Relaxed surfaces of MnVO4 (Imma)

Miller indices refer to the conventional cell with roughly a = 5.9 Å, b = 6.3 Å, c = 7.2 Å. A slab's termination, or an adsorbate's site, needn't be the most stable one. Unless it was free, the lattice is the bulk crystal's, which may come from another functional.

A (001) slab with O2H added as an adsorbate (1 H, 12 Mn, 50 O and 12 V atoms, net moment 1 μB), relaxed in r2SCAN+U with the first 24 atoms held:
75
Lattice="5.7843 0 0 0 12.4015 0 0 0 24.1873" pbc="T T F"
O 4.423 1.551 6.039
O 4.454 7.752 5.959
O 1.385 1.551 6.166
O 1.411 7.752 6.203
V 5.726 1.551 7.021
V 5.688 7.752 6.999
O 2.872 3.434 7.278
O 2.872 5.868 7.282
O 2.872 9.637 7.28
O 2.872 12.071 7.28
O 5.763 3.437 7.389
O 5.761 5.864 7.362
O 5.761 9.64 7.361
O 5.763 12.067 7.391
Mn 1.424 4.651 7.456
Mn 4.321 4.651 7.468
Mn 1.424 10.853 7.456
Mn 4.321 10.853 7.469
V 2.834 1.551 7.621
V 2.793 7.752 7.618
O 4.286 7.753 8.529
O 4.256 1.552 8.59
O 1.57 1.552 8.705
O 1.596 7.753 8.748
O 1.552 4.643 9.55
O 4.274 4.646 9.626
O 1.541 10.838 9.578
O 4.262 10.837 9.585
V 2.863 4.647 10.594
V 2.897 10.844 10.589
O 0.014 0.297 10.758
Mn 4.349 1.544 10.794
O 0.005 2.792 10.799
O 0.014 6.501 10.778
Mn 4.358 7.748 10.776
O 0.022 8.993 10.787
O 2.904 0.3 10.903
Mn 1.457 1.545 10.886
O 2.902 2.791 10.929
O 2.911 6.503 10.919
Mn 1.465 7.746 10.935
O 2.913 8.991 10.933
V 5.74 4.65 11.133
V 0.006 10.849 11.119
O 1.381 4.66 12.078
O 1.37 10.856 12.126
O 4.436 10.857 12.133
O 4.447 4.66 12.201
O 4.464 1.467 12.974
O 4.489 7.741 12.961
O 1.377 1.484 13.095
O 1.399 7.732 13.15
V 5.731 1.513 14.045
V 5.703 7.722 14.079
O 2.884 3.394 14.16
Mn 1.449 4.623 14.161
O 5.778 3.405 14.288
O 2.89 5.831 14.29
O 2.879 9.62 14.338
Mn 1.439 10.834 14.252
Mn 4.326 10.833 14.261
Mn 4.331 4.62 14.369
O 0.004 5.837 14.374
O 5.774 9.617 14.42
O 2.882 12.055 14.369
O 5.772 12.052 14.466
V 2.839 1.553 14.662
V 2.819 7.721 14.681
O 4.297 1.611 15.522
O 4.312 7.715 15.491
O 1.544 1.602 15.649
O 1.569 7.716 15.706
O 4.185 4.566 16.199
H 5.086 3.064 16.811
O 5.261 4.025 16.876

A (001) slab (12 Mn, 48 O and 12 V atoms), relaxed in r2SCAN+U with the first 24 atoms held:
72
Lattice="5.7843 0 0 0 12.4015 0 0 0 24.1873" pbc="T T F"
O 4.423 1.551 6.039
O 4.454 7.752 5.959
O 1.385 1.551 6.166
O 1.411 7.752 6.203
V 5.726 1.551 7.021
V 5.688 7.752 6.999
O 2.872 3.434 7.278
O 2.872 5.868 7.282
O 2.872 9.637 7.28
O 2.872 12.071 7.28
O 5.763 3.437 7.389
O 5.761 5.864 7.362
O 5.761 9.64 7.361
O 5.763 12.067 7.391
Mn 1.424 4.651 7.456
Mn 4.321 4.651 7.468
Mn 1.424 10.853 7.456
Mn 4.321 10.853 7.469
V 2.834 1.551 7.621
V 2.793 7.752 7.618
O 4.286 7.753 8.529
O 4.256 1.552 8.59
O 1.57 1.552 8.705
O 1.596 7.753 8.748
O 1.541 4.651 9.579
O 4.263 4.652 9.585
O 1.542 10.849 9.578
O 4.263 10.848 9.586
V 2.898 4.651 10.59
V 2.897 10.851 10.591
O 0.017 0.305 10.779
Mn 4.355 1.551 10.797
O 0.017 2.796 10.782
O 0.022 6.506 10.781
Mn 4.36 7.751 10.775
O 0.022 8.996 10.784
O 2.908 0.305 10.924
Mn 1.463 1.551 10.905
O 2.908 2.796 10.926
O 2.915 6.506 10.925
Mn 1.468 7.751 10.934
O 2.915 8.996 10.928
V 0.004 4.651 11.117
V 0.005 10.852 11.116
O 1.369 4.654 12.122
O 4.432 4.651 12.128
O 1.37 10.851 12.122
O 4.433 10.854 12.129
O 4.474 1.546 12.975
O 4.481 7.747 12.967
O 1.377 1.547 13.152
O 1.385 7.747 13.168
V 5.699 1.547 14.087
V 5.689 7.749 14.089
Mn 1.424 4.649 14.239
Mn 1.424 10.849 14.238
O 2.865 3.435 14.331
Mn 4.312 4.649 14.253
O 2.865 5.862 14.34
O 2.865 9.635 14.337
Mn 4.311 10.849 14.252
O 2.865 12.063 14.332
O 5.759 3.431 14.425
O 5.759 5.865 14.429
O 5.759 9.632 14.425
O 5.759 12.066 14.429
V 2.808 1.549 14.697
V 2.799 7.749 14.704
O 4.288 1.549 15.519
O 4.295 7.75 15.511
O 1.545 1.55 15.713
O 1.552 7.75 15.734
